Relaxed crystal structures

RbTlO2 (R-3m), relaxed in HSE06:
{"group": "R-3m", "cell": {"a": 3.468, "c": 19.192}, "sites": [["Rb", "3a", 0, 0, 0], ["Tl", "3b", 0, 0, 0.5], ["O", "6c", 0, 0, 0.2271]]}

RbNbO3 (Pm-3m), relaxed in HSE06:
{"group": "Pm-3m", "cell": {"a": 4.023}, "sites": [["Rb", "1a", 0, 0, 0], ["Nb", "1b", 0.5, 0.5, 0.5], ["O", "3c", 0, 0.5, 0.5]]}

RbScO2 (I-42d), relaxed in HSE06:
{"group": "I-42d", "cell": {"a": 5.971, "c": 8.613}, "sites": [["Sc", "4a", 0, 0, 0], ["Rb", "4b", 0, 0, 0.5], ["O", "8d", 0.1211, 0.25, 0.125]]}

RbNbO3 (R3m), relaxed in HSE06:
{"group": "R3m", "cell": {"a": 5.773, "c": 7.122}, "sites": [["Rb", "3a", 0, 0, 0.005], ["Nb", "3a", 0, 0, 0.4856], ["O", "9b", 0.1619, 0.3238, 0.3576]]}
